Relaxed crystal structures

CaY7N8 (Fm-3m), relaxed in r2SCAN:
{"group": "Fm-3m", "cell": {"a": 9.802}, "sites": [["Ca", "4a", 0, 0, 0], ["Y", "4b", 0.5, 0.5, 0.5], ["Y", "24d", 0, 0.25, 0.25], ["N", "8c", 0.25, 0.25, 0.25], ["N", "24e", 0.2548, 0, 0]]}

YBeB (P-6m2), relaxed in r2SCAN:
{"group": "P-6m2", "cell": {"a": 3.553, "c": 3.9}, "sites": [["Y", "1a", 0, 0, 0], ["Be", "1d", "1/3", "2/3", 0.5], ["B", "1f", "2/3", "1/3", 0.5]]}

Y2MoRu3 (R-3m), relaxed in r2SCAN:
{"group": "R-3m", "cell": {"a": 5.607, "c": 12.022}, "sites": [["Y", "6c", 0, 0, 0.3718], ["Mo", "3a", 0, 0, 0], ["Ru", "9d", 0.5, 0, 0.5]]}

YTcRu (Imma), relaxed in r2SCAN:
{"group": "Imma", "cell": {"a": 5.673, "b": 5.02, "c": 7.593}, "sites": [["Y", "4e", 0, 0.25, 0.1294], ["Tc", "4b", 0, 0, 0.5], ["Ru", "4d", 0.25, 0.25, 0.75]]}

YTcRu (Ima2), relaxed in r2SCAN:
{"group": "Ima2", "cell": {"a": 5.679, "b": 7.602, "c": 5.027}, "sites": [["Y", "4b", 0.25, 0.6203, 0], ["Tc", "4b", 0.25, 0.2419, 0.7743], ["Ru", "4a", 0, 0, 0.0012]]}

Y2Re3Ru (P63/mmc), relaxed in r2SCAN:
{"group": "P6_3/mmc", "cell": {"a": 5.254, "c": 9.205}, "sites": [["Y", "4f", "1/3", "2/3", 0.0623], ["Ru", "2a", 0, 0, 0], ["Re", "6h", 0.8303, 0.6606, 0.25]]}

Y2Tc3Rh (P63/mmc), relaxed in PBEsol:
{"group": "P6_3/mmc", "cell": {"a": 5.145, "c": 9.261}, "sites": [["Y", "4f", "1/3", "2/3", 0.0652], ["Rh", "2a", 0, 0, 0], ["Tc", "6h", 0.8304, 0.6608, 0.25]]}

Y4Tc6RuRh (P-3m1), relaxed in r2SCAN:
{"group": "P-3m1", "cell": {"a": 5.176, "c": 9.371}, "sites": [["Y", "2d", "1/3", "2/3", 0.0643], ["Y", "2d", "1/3", "2/3", 0.4354], ["Ru", "1a", 0, 0, 0], ["Rh", "1b", 0, 0, 0.5], ["Tc", "6i", 0.8308, 0.1692, 0.2497]]}

YTcRu (Amm2), relaxed in r2SCAN:
{"group": "Amm2", "cell": {"a": 9.175, "b": 5.362, "c": 8.767}, "sites": [["Y", "4c", 0.1867, 0, 0.3333], ["Y", "4c", 0.3174, 0, 0.6714], ["Ru", "4c", 0.2541, 0, 0.0074], ["Tc", "2a", 0, 0, 0.8324], ["Tc", "4d", 0, 0.2451, 0.5861], ["Tc", "2b", 0.5, 0, 0.158], ["Ru", "4e", 0.5, 0.2379, 0.4094]]}

YTcRu (Cmcm), relaxed in r2SCAN:
{"group": "Cmcm", "cell": {"a": 5.631, "b": 8.844, "c": 8.654}, "sites": [["Y", "8f", 0, 0.3313, 0.0644], ["Tc", "4a", 0, 0, 0], ["Tc", "4c", 0, 0.8274, 0.25], ["Ru", "8g", 0.2447, 0.5873, 0.25]]}

YTcRu (Cmcm), relaxed in r2SCAN:
{"group": "Cmcm", "cell": {"a": 4.999, "b": 9.423, "c": 9.151}, "sites": [["Y", "8f", 0, 0.3359, 0.0657], ["Ru", "4a", 0, 0, 0], ["Ru", "4c", 0, 0.8241, 0.25], ["Tc", "8g", 0.246, 0.5808, 0.25]]}
